Relaxed surfaces of V5C2 (P-1)

Miller indices refer to the conventional cell with roughly a = 5.0 Å, b = 7.2 Å, c = 4.5 Å, alpha = 89.4°, beta = 91.5°, gamma = 72.2°. A slab's termination, or an adsorbate's site, needn't be the most stable one. Unless it was free, the lattice is the bulk crystal's, which may come from another functional.

A (010) slab (16 C and 40 V atoms), relaxed in r2SCAN:
56
Lattice="5.0167 0 0 0.208 9.0727 0 0 0 28.4513" pbc="T T F"
V 4.192 3.805 7.411
V 0.378 5.281 7.391
C 4.822 2.264 8.541
C 4.677 6.785 8.533
V 3.119 1.365 8.724
V 1.442 3.293 8.726
V 3.078 5.696 8.664
V 1.404 7.619 8.794
C 2.368 9.054 9.844
V 0.51 1.11 10.021
C 2.258 4.517 10.071
V 0.625 5.662 10.11
V 3.991 7.894 10.082
V 3.862 3.334 10.171
V 2.975 1.123 11.37
V 3.122 5.713 11.424
V 1.497 8.013 11.422
V 1.333 3.405 11.456
C 4.709 4.52 11.539
C 4.815 9.062 11.493
V 0.425 1.257 12.778
C 2.206 2.283 12.833
V 0.527 5.797 12.817
C 2.283 6.857 12.834
V 4.044 7.905 13.012
V 3.942 3.354 13.057
V 2.773 1.028 14.224
V 1.372 3.468 14.227
V 2.882 5.569 14.216
V 1.472 8 14.235
V 0.204 1.143 15.395
V 0.309 5.664 15.439
C 1.939 2.213 15.619
C 2.071 6.712 15.617
V 3.826 7.772 15.635
V 3.72 3.239 15.673
C 4.661 9.049 16.912
V 2.812 1.091 16.995
C 4.555 4.507 16.958
V 2.857 5.556 17.029
V 1.231 7.856 17.028
V 1.171 3.373 17.082
V 0.284 1.162 18.281
V 3.728 7.907 18.341
V 3.636 3.387 18.43
V 0.363 5.675 18.369
C 2.096 9.052 18.381
C 1.985 4.515 18.607
V 2.704 1.203 19.725
V 1.026 3.131 19.728
V 2.95 5.95 19.658
V 1.276 7.873 19.787
C 4.34 2.232 19.91
C 4.693 6.784 19.918
V 4.97 0.692 21.04
V 3.975 8.288 21.06

A (010) slab (8 C and 20 V atoms), relaxed in r2SCAN with the first 11 atoms held:
28
Lattice="4.5375 0 0 -0.115 5.0154 0 0 0 27.2698" pbc="T T F"
V 3.299 2.97 11.367
V 1.057 1.295 11.451
C -0.087 4.596 11.537
V 3.263 0.402 12.78
C 2.183 2.15 12.831
V 1.083 3.875 13.055
V 1.043 1.293 14.236
V 3.442 2.748 14.215
V 3.402 0.166 15.397
C 2.302 1.892 15.62
V 1.222 3.639 15.672
V 3.649 0.61 7.428
V 0.864 3.728 7.401
C 2.177 4.652 8.513
V 1.134 1.31 8.635
V 3.399 3.017 8.593
V 3.406 0.478 10.049
C -0.02 2.162 10.026
V 1.12 3.826 10.129
C -0.076 4.451 16.922
V 3.422 2.74 17.013
V 1.179 1.075 17.074
V 3.406 0.236 18.334
V 1.059 3.544 18.389
C -0.019 1.873 18.512
V 3.133 2.783 19.603
V 1.269 0.936 19.707
C 2.196 4.401 19.835

A (001) slab (12 C and 30 V atoms), relaxed in r2SCAN:
42
Lattice="5.0167 0 0 2.2645 6.9352 0 0 0 28.0605" pbc="T T F"
C 2.193 0.414 8.302
V 0.48 1.32 8.3
V 5.636 3.969 8.258
V 3.562 5.534 8.363
V 2.956 2.271 8.657
V 6.158 6.528 8.722
C 2.222 4.32 9.278
C 4.785 2.749 9.475
V 1.707 0.061 10.461
V 3.87 4.194 10.497
V 1.453 2.835 10.61
V 4.063 1.435 10.793
V 6.501 5.589 10.81
C 4.689 5.54 11.713
C 2.249 1.406 11.804
V 5.544 4.081 12.841
V 2.981 5.534 12.786
V 0.497 1.209 12.885
V 3.059 2.8 12.945
V 5.3 6.933 12.98
C 4.737 2.709 14.03
C 2.128 4.252 14.031
V 1.565 0.029 15.081
V 3.806 4.162 15.116
V 1.321 2.88 15.219
V 6.368 5.752 15.175
V 3.884 1.427 15.274
C 2.176 1.421 16.348
C 4.617 5.555 16.256
V 5.381 1.373 17.25
V 2.802 5.526 17.267
V 5.412 4.127 17.45
V 2.995 2.767 17.564
V 5.158 6.9 17.599
C 2.08 4.212 18.585
C 4.643 2.642 18.782
V 0.707 0.434 19.338
V 3.909 4.69 19.403
V 3.304 1.428 19.698
V 1.23 2.993 19.803
V 6.385 5.641 19.761
C 4.672 6.547 19.758

A (11-1) slab (16 C and 40 V atoms), relaxed in r2SCAN:
56
Lattice="6.6868 0 0 -2.0152 7.1841 0 0 0 27.5509" pbc="T T F"
V 2.835 1.705 7.83
C 2.854 3.672 8.031
V 0.009 6.347 8.025
V 4.875 3.584 8.197
V 5.059 0.816 8.54
C -0.388 2.279 8.5
V 0.973 3.65 8.696
C 4.472 6.574 8.814
V 2.959 5.314 9.146
V 0.965 0.974 9.216
C 0.982 5.485 9.496
V -1.041 5.265 9.875
V 3.227 2.812 9.96
V 3.241 0.117 10.331
V 5.715 2.516 10.64
V 3.826 7.108 10.928
V 1.247 4.497 11.249
C -0.719 4.33 11.585
V 1.333 1.672 11.693
C 2.586 3.15 11.92
V 3.976 4.533 11.885
C 2.722 0.378 12.322
V 3.995 1.855 12.53
V -0.667 6.149 12.496
C 4.044 6.355 12.768
V 2.061 6.257 13.031
V -0.472 3.534 13.329
V 6.265 0.969 13.656
V 2.053 3.471 13.895
V 2.103 0.907 14.222
V 4.242 5.367 14.52
C 2.259 5.269 14.783
V 4.323 2.585 15.021
V 0.284 5.475 15.055
C -1.09 4.062 15.229
C 5.732 1.291 15.631
V 2.327 7.092 15.666
V 0.299 2.768 15.858
C 2.351 0.111 15.966
V -1.631 7.127 16.302
V 2.477 4.516 16.623
V 2.604 1.924 16.911
V 5.078 4.323 17.22
V 5.092 1.628 17.591
V 0.657 6.36 17.675
C -1.366 6.139 18.055
V 0.667 3.466 18.335
V 3.344 6.31 18.405
C 1.831 5.051 18.737
V 0.659 0.79 18.855
V 3.259 3.624 19.011
C 2.02 2.161 19.051
V 3.443 0.856 19.354
C 5.464 0.768 19.52
V -0.393 5.277 19.526
V 5.483 2.736 19.721

A (011) slab (12 C and 30 V atoms), relaxed in r2SCAN:
42
Lattice="5.0167 0 0 2.3685 8.2816 0 0 0 25.3086" pbc="T T F"
V 3.172 0.372 7.735
V 1.569 4.25 7.736
C 4.737 3.45 7.837
V 4.015 5.273 7.901
C 7.305 8.085 8.237
V 0.592 1.689 8.358
V 3.113 2.857 8.875
V 6.375 6.404 8.882
C 2.226 1.132 9.315
V 3.8 7.604 9.506
C 4.584 5.747 9.676
V 5.43 3.904 9.845
V 3.957 0.479 10.094
V 2.829 4.951 10.415
V 1.479 1.697 11.099
V 5.412 6.209 11.384
V 3.928 2.772 11.636
C 4.73 0.948 11.843
V 2.888 7.384 11.982
C 2.103 5.57 12.228
V 1.252 3.842 12.635
V 2.965 0.324 12.673
C 4.482 6.878 13.081
V 3.698 5.064 13.326
C 4.503 3.219 13.465
V 5.306 1.395 13.672
V 6.19 6.239 13.925
V 2.738 2.469 14.209
V 3.757 7.497 14.894
V 5.276 3.687 15.215
V 3.804 0.262 15.464
C 2.002 6.701 15.633
V 2.785 4.844 15.803
C 1.991 3.034 15.993
V 1.104 1.309 16.434
V 5.227 6.044 16.427
V 3.625 2.477 16.951
C 4.297 4.363 17.072
V 2.57 7.175 17.408
C 4.497 0.717 17.471
V 6.062 3.795 17.573
V 5.017 8.198 17.572

A (111) slab (16 C and 40 V atoms), relaxed in r2SCAN:
56
Lattice="6.8411 0 0 -2.0668 7.1694 0 0 0 26.8671" pbc="T T F"
V 2.964 2.368 7.5
V -1.378 6.653 7.451
C 1.727 3.828 7.764
V 3.278 5.048 8.041
C 5.32 4.869 8.104
V 0.378 2.42 8.231
V 5.039 0.344 8.651
V 0.43 5.088 8.737
C 0.174 0.539 8.93
C 3.73 1.781 9.174
V 2.21 0.469 9.273
V 5.093 3.262 9.272
V 2.348 3.191 9.764
V 4.875 5.931 9.956
V 2.312 5.847 10.487
V 0.058 1.475 10.652
V 4.089 1.417 11.122
V 0.147 4.148 11.08
C 5.484 2.848 11.2
C 2.157 4.113 11.504
V -0.134 6.712 11.716
V 4.169 4.235 11.918
C 1.887 6.847 12.135
C 0.617 0.917 12.487
V 1.995 2.349 12.461
V 3.907 6.783 12.536
V 6.038 2.292 13.024
V 1.737 5.127 13.142
V -0.777 4.995 13.726
V 3.83 0.661 13.843
V 3.895 3.339 14.331
V 1.032 0.604 14.406
C 2.41 2.035 14.381
C -0.927 3.275 14.732
V 3.632 5.888 14.949
V 1.094 3.41 15.152
C -1.197 6.009 15.363
C 4.384 0.104 15.667
V 5.779 1.536 15.745
V 0.814 5.974 15.788
V 2.969 1.478 16.215
V 5.489 4.275 16.38
V 2.926 4.191 16.911
V -1.387 6.931 17.103
V 0.817 2.484 17.594
V 2.708 6.86 17.595
C 6.138 1.172 17.694
C 2.853 2.413 17.937
V 0.53 5.034 18.13
V 4.829 2.608 18.217
V 2.649 0.533 18.636
V 4.523 5.074 18.826
C 2.481 5.253 18.763
C -0.767 6.294 19.104
V 0.062 0.585 19.368
V 2.338 3.469 19.416

A (01-1) slab (12 C and 30 V atoms), relaxed in r2SCAN:
42
Lattice="5.0167 0 0 2.1605 8.2926 0 0 0 25.378" pbc="T T F"
V 5.75 5.329 7.745
V 4.337 1.556 7.792
C 2.443 2.33 7.947
V 1.808 0.496 7.955
C 2.456 5.976 8.246
V 3.19 4.112 8.457
V 6.462 7.644 8.857
V 0.812 2.921 9.001
C 4.866 4.671 9.343
V 3.95 6.457 9.495
C 4.692 8.289 9.69
V 3.259 1.844 9.9
V 1.519 5.393 10.175
V 0.754 0.724 10.425
V 4.084 4.269 11.107
V 5.547 7.801 11.402
V 1.686 3.048 11.646
C 2.3 4.899 11.942
V 3.06 6.725 12.073
C 5.043 0.251 12.251
V 4.172 2.052 12.533
V 5.549 5.41 12.845
C 4.679 7.21 13.127
V 1.645 0.736 13.305
C 2.405 2.562 13.436
V 3.019 4.413 13.732
V 6.335 7.952 13.976
V 5.638 3.192 14.271
V 3.951 6.737 14.953
V 3.186 2.068 15.203
V 6.463 5.617 15.478
C 2.173 7.464 15.688
V 0.754 1.004 15.883
C 4.856 2.79 16.035
V 3.892 4.54 16.377
V 5.42 8.11 16.521
V 1.515 3.349 16.921
C 2.249 1.485 17.132
C 2.262 5.131 17.431
V 2.896 6.966 17.423
V 3.971 2.132 17.633
V 5.384 5.905 17.586

A (10-1) slab (16 C and 40 V atoms), relaxed in r2SCAN:
56
Lattice="6.6868 0 0 1.6705 7.1017 0 0 0 28.2147" pbc="T T F"
V 4.525 5.377 7.646
C 4.678 3.607 8.404
V 6.677 3.719 8.444
V 2.835 0.329 8.53
C 1.411 5.01 8.536
V 6.729 6.412 8.725
V 2.773 3.621 8.92
C 6.316 0.653 9.351
V 2.623 6.278 9.448
V 4.897 2.025 9.589
C 2.899 1.868 9.744
V 0.939 1.872 10.147
V 4.901 4.924 10.144
V 7.478 4.584 10.606
V 3.213 0.322 10.971
V 7.422 7.067 11.428
V 3.007 3.007 11.459
C 1.033 3.043 11.825
V 5.741 2.813 11.982
C 4.38 4.299 12.042
V 2.994 5.749 12.024
V 1.253 1.365 12.9
V 5.669 5.549 12.867
C 4.261 6.968 12.892
C 5.955 1.164 13.068
V 3.988 1.156 13.441
V 1.268 4.23 13.455
V 3.794 3.827 13.947
V 7.866 6.713 14.267
V 6.001 2.282 14.774
V 3.705 6.31 14.76
C 4.034 2.274 15.147
V 2.049 2.073 15.315
C 7.398 3.572 15.323
V 5.99 4.991 15.348
V 4.248 0.625 16.232
V 1.978 4.791 16.19
C 7.279 6.241 16.172
C 2.269 0.395 16.39
V 0.295 0.431 16.756
V 4.237 3.473 16.787
V 6.776 3.116 17.244
V 4.181 5.956 17.609
V 2.363 1.567 18.068
V 6.759 5.616 18.071
C 0.403 1.57 18.471
V 5.092 1.414 18.626
V 2.35 4.262 18.767
C 3.673 2.785 18.864
V 2.2 6.919 19.294
V 4.93 4.128 19.49
V 7.154 3.11 19.685
C 3.562 5.53 19.678
V 4.982 6.821 19.77
C 6.981 6.933 19.81
V 7.135 5.163 20.568

A (132) slab (28 C and 70 V atoms), relaxed in r2SCAN:
98
Lattice="8.6947 0 0 0.7261 11.0824 0 0 0 27.0329" pbc="T T F"
V 8.883 9.688 7.56
C 2.582 7.439 8.344
V 4.522 7.525 8.416
C 7.648 8.444 8.437
C 5.379 0.914 8.473
C 1.241 11.012 8.545
V 6.342 10.009 8.612
V 7.432 0.932 8.713
V 2.772 5.491 8.789
V 2.478 9.423 8.798
V 0.627 7.363 8.941
V 3.478 0.675 9.027
V 5.251 2.825 8.971
V 7.38 5.285 8.988
V 8.695 9.764 9.912
C 0.964 2.96 10.014
V 2.934 3.089 9.971
V 1.137 0.956 10.135
C 6.276 4.15 10.071
V 4.796 5.531 10.079
V 6.788 7.695 10.093
V 0.94 4.951 10.345
C 8.272 6.398 10.331
C 4.767 7.59 10.285
V 4.583 9.656 10.412
V 5.833 0.64 10.546
V 7.724 2.797 10.453
V 2.747 7.418 10.498
V 7.097 5.316 11.542
V 5.226 3.243 11.589
V 2.182 9.698 11.608
V 3.283 1.049 11.725
V 9.052 7.518 11.805
C 6.681 1.906 11.919
C 3.219 3.089 11.895
V 3.018 5.135 11.913
C 8.898 9.572 11.867
C 5.421 10.749 11.903
V 8.123 0.535 11.973
V 6.899 9.415 12.081
V 1.232 2.935 12.177
V 4.972 7.305 12.193
V 5.566 0.922 13.221
V 0.616 5.199 13.213
V 7.554 2.99 13.415
V 2.484 7.626 13.411
V 4.442 9.818 13.374
C 7.336 5.049 13.476
C 3.855 6.217 13.457
V 1.494 0.66 13.618
V 7.292 7.106 13.622
C 5.92 8.515 13.576
C 2.439 9.684 13.557
V 5.333 4.915 13.659
V 3.483 2.728 13.812
V 9.159 9.534 13.82
V 4.803 7.427 14.84
V 7.817 0.716 14.856
V 2.876 5.318 14.951
C 5.83 0.562 15.138
C 2.368 1.744 15.114
V 0.926 3.115 15.06
C 4.355 3.983 15.13
V 6.757 9.597 15.12
C 0.877 5.16 15.166
V 0.723 7.215 15.228
V 5.766 2.601 15.308
V 3.823 0.407 15.444
V 7.593 5.034 15.425
V 2.678 9.416 15.491
V 3.216 3.01 16.487
V 7.028 7.314 16.535
V 1.325 0.853 16.58
V 5.192 5.077 16.621
C 5.008 7.143 16.748
C 1.503 8.334 16.702
V 8.835 9.781 16.688
V 7.912 2.694 16.898
V 2.987 7.037 16.94
C 8.085 0.69 17.019
V 4.979 9.202 16.954
C 3.499 10.582 16.962
V 6.115 0.561 17.062
V 1.08 4.968 17.121
V 5.571 2.975 18.006
V 2.395 9.448 18.044
V 3.798 0.826 18.062
V 9.148 7.369 18.092
V 7.297 5.309 18.235
V 7.003 9.242 18.244
V 1.617 2.718 18.32
V 3.433 4.724 18.421
C 8.534 3.72 18.488
C 3.67 2.736 18.56
C 2.127 6.289 18.596
V 5.253 7.208 18.617
C 7.193 7.294 18.689
V 0.892 5.045 19.473

A (101) slab (16 C and 40 V atoms), relaxed in r2SCAN:
56
Lattice="6.8411 0 0 1.6884 7.0975 0 0 0 27.0016" pbc="T T F"
V 0.611 0.421 7.451
V 4.991 4.613 7.5
C 3.7 3.239 7.755
V 5.137 1.878 8.141
V 2.324 4.676 8.114
C 7.135 2.123 8.17
V 2.297 2.112 8.665
V 7.007 6.465 8.701
C 2.152 6.421 9
C 5.534 5.201 9.212
V 6.97 3.719 9.306
V 4.14 6.711 9.292
V 4.128 3.832 9.832
V 6.954 0.998 10.052
V 4.379 1.12 10.526
V 2.013 5.331 10.649
V 6.02 5.501 11.115
V 1.936 2.484 11.209
C 7.457 4.049 11.242
C 3.955 2.763 11.525
V 3.897 7.035 11.848
V 5.969 2.91 11.884
C 4.227 0.046 12.222
V 6.242 0.368 12.531
C 2.412 5.901 12.515
V 3.81 4.417 12.602
V 7.852 4.609 13.118
V 3.811 1.693 13.215
V 1.283 1.844 13.786
V 5.771 6.025 13.883
V 2.972 6.217 14.4
V 5.693 3.168 14.47
C 4.37 4.733 14.486
C 0.867 3.49 14.78
V 5.966 0.626 15.117
V 2.885 3.599 15.154
C 1.139 0.773 15.476
V 3.158 1.053 15.792
C 6.166 6.585 15.76
V 7.603 5.133 15.887
V 4.769 5.303 16.353
V 0.714 2.417 16.475
V 4.98 2.538 16.95
V 2.654 6.803 17.17
V 2.642 3.923 17.71
V 6.653 6.915 17.696
C 8.09 5.433 17.789
C 4.63 4.213 18.002
V 2.797 1.425 18.337
V 6.616 4.169 18.301
C 4.8 1.414 18.832
V 6.798 1.659 18.86
V 4.458 5.958 18.888
C 1.394 0.298 19.247
V 1.791 6.021 19.501
V 4.483 3.116 19.551

A (13-2) slab (28 C and 70 V atoms), relaxed in r2SCAN:
98
Lattice="8.7707 0 0 0.8821 10.8809 0 0 0 25.1824" pbc="T T F"
C 4.261 2.077 7.387
C 3.137 10.783 7.413
V 4.624 4.088 7.496
V 6.338 6.415 7.452
V 2.281 1.896 7.574
V 7.942 8.272 7.638
C 6.608 9.683 7.627
C 0.932 3.312 7.705
V 4.226 0.106 7.796
V 8.016 4.318 7.81
V 1.182 10.788 7.891
V 6.162 2.266 7.973
V 3.19 8.878 8.023
V 0.96 6.26 8.269
V 7.6 10.759 8.932
V 8.824 1.992 9.05
V 3.817 6.287 9.015
V 5.555 8.569 8.967
V 1.827 4.205 9.23
C 2.329 7.549 9.189
C 7.296 3.242 9.278
C 3.83 4.317 9.29
C 5.772 6.559 9.274
V 0.825 8.804 9.428
V 2.201 0.098 9.529
V 4.016 2.348 9.496
V 5.83 4.566 9.568
V 7.77 6.673 9.606
V 8.402 4.328 10.569
V 6.423 2.102 10.677
V 5.505 10.781 10.682
V 1.623 6.478 10.757
V 3.345 8.723 10.753
C 6.639 0.128 10.897
V 8.685 0.149 11.016
C 3.215 1.224 10.987
C 8.863 7.694 10.955
C 5.387 8.821 10.963
V 1.642 2.368 11.08
V 5.567 6.859 11.229
V 7.421 9.028 11.187
V 3.752 4.583 11.282
V 1.193 8.748 12.242
V 6.225 4.349 12.34
V 8.01 6.513 12.348
V 2.423 0.039 12.396
C 0.854 1.215 12.511
V 4.132 2.316 12.476
C 8.25 4.534 12.541
C 6.173 2.367 12.642
V 1.521 4.586 12.706
C 4.799 5.687 12.672
V 6.413 0.388 12.834
V 8.199 2.553 12.842
V 3.23 6.862 12.786
V 5.342 9.035 12.94
V 1.901 2.318 13.901
V 0.086 0.042 13.953
V 7.885 8.754 13.995
V 4.011 4.533 14.102
C 2.438 5.677 14.196
V 5.738 6.753 14.166
C 1.148 8.962 14.22
C 6.442 10.088 14.227
C 7.784 6.774 14.285
V 4.03 0.424 14.425
V 3.19 9.06 14.43
V 8 4.8 14.505
V 1.03 7.002 14.501
V 6.021 2.574 14.614
V 6.653 0.228 15.577
V 8.594 2.335 15.615
V 1.637 4.554 15.686
V 3.452 6.803 15.653
V 5.71 8.979 15.754
C 8.651 0.342 15.908
C 1.823 2.585 15.893
C 7.128 3.66 15.904
V 3.826 2.697 15.953
C 4.206 10.233 15.993
V 5.6 4.909 16.132
V 1.836 0.615 16.168
V 0.98 9.214 16.215
V 7.706 7.023 16.25
V 4.693 0.642 16.913
V 8.261 4.635 17.209
V 3.345 8.905 17.159
V 5.353 6.994 17.291
V 6.407 2.583 17.372
V 1.427 6.795 17.387
C 4.721 3.59 17.478
V 7.364 9.511 17.544
V 3.372 5.006 17.609
C 8.698 8.1 17.556
V 8.085 0.486 17.73
V 1.029 2.814 17.687
C 1.391 4.824 17.796
C 3.398 6.999 17.769

A (1-22) slab (28 C and 70 V atoms), relaxed in r2SCAN:
98
Lattice="8.5694 0 0 -0.1491 11.1052 0 0 0 27.242" pbc="T T F"
V 6.405 7.473 7.558
C 3.957 5.323 8.51
V 2.044 5.363 8.473
C 7.612 6.272 8.459
C 0.734 9.679 8.498
V 0.533 7.686 8.567
C 5.442 8.763 8.586
V 7.313 9.755 8.559
V 3.763 3.298 8.908
V 1.016 0.467 9.03
V 2.658 9.535 9.042
V 7.618 2.865 9.061
V 5.876 5.334 9.102
V 3.987 7.338 9.057
V 3.382 0.797 10.046
V 8.387 5.384 10.033
V 6.733 7.624 9.98
C 5.332 0.829 10.1
V 1.663 3.141 10.084
V 5.06 9.92 10.106
C 0.137 1.822 10.195
C 6.894 4.07 10.325
C 1.752 5.154 10.373
V 7.229 0.503 10.56
V 5.382 2.777 10.628
V 3.714 5.029 10.619
V 1.922 7.17 10.555
V 0.195 9.374 10.591
V 1.131 0.827 11.638
V 4.512 7.316 11.638
V 2.971 9.593 11.598
V 8.021 3.069 11.681
V 6.398 5.333 11.76
C 3.086 0.53 11.965
C 6.448 7.404 11.959
C 1.341 8.435 11.962
C 8.049 10.595 12.001
V 3.215 2.603 12.054
V 5.05 0.547 12.277
V 1.422 4.844 12.286
V 8.375 7.144 12.287
V 6.389 9.435 12.318
V 5.769 2.806 13.323
V 4.244 5.053 13.298
V 0.608 9.66 13.347
V 7.601 0.779 13.4
V 2.253 7.363 13.392
C 2.62 3.824 13.532
C 7.705 2.817 13.641
C 4.198 7.083 13.601
C 0.713 6.076 13.71
V 4.302 9.121 13.842
V 2.725 0.24 13.895
V 1.08 2.537 13.85
V 7.658 4.847 13.944
V 6.134 7.094 13.919
V 5.514 0.465 14.924
V 3.528 2.756 14.955
V 1.911 5.056 14.956
V 6.853 9.352 14.965
V 0.118 7.297 15.188
C 3.705 10.411 15.241
C 1.992 1.465 15.28
C 5.454 2.496 15.282
C 0.247 9.37 15.277
V 5.505 4.567 15.482
V 0.362 0.307 15.644
V 7.391 2.584 15.604
V 3.882 6.831 15.561
V 2.202 9.073 15.604
V 8.189 4.871 16.623
V 6.52 7.123 16.614
V 3.138 0.526 16.651
V 1.411 2.73 16.687
V 4.673 9.397 16.682
C 1.581 4.746 16.869
C 5.008 5.83 16.917
C 3.196 8.078 17.047
C 6.57 9.07 17.142
V 6.693 11.085 17.136
V 3.515 4.516 17.209
V 1.67 6.758 17.158
V -0.049 9.103 17.196
V 5.169 2.276 17.262
V 6.026 4.565 18.14
V 0.675 0.365 18.2
V 7.915 2.562 18.185
V 4.284 7.035 18.181
V 2.317 9.433 18.212
V 8.139 6.601 18.334
V 4.589 0.145 18.683
C 2.599 0.221 18.744
C 6.461 1.137 18.656
V 2.8 2.214 18.675
C 7.945 4.577 18.732
C 4.291 3.628 18.783
V 1.289 4.537 18.769
V 5.498 2.427 19.684
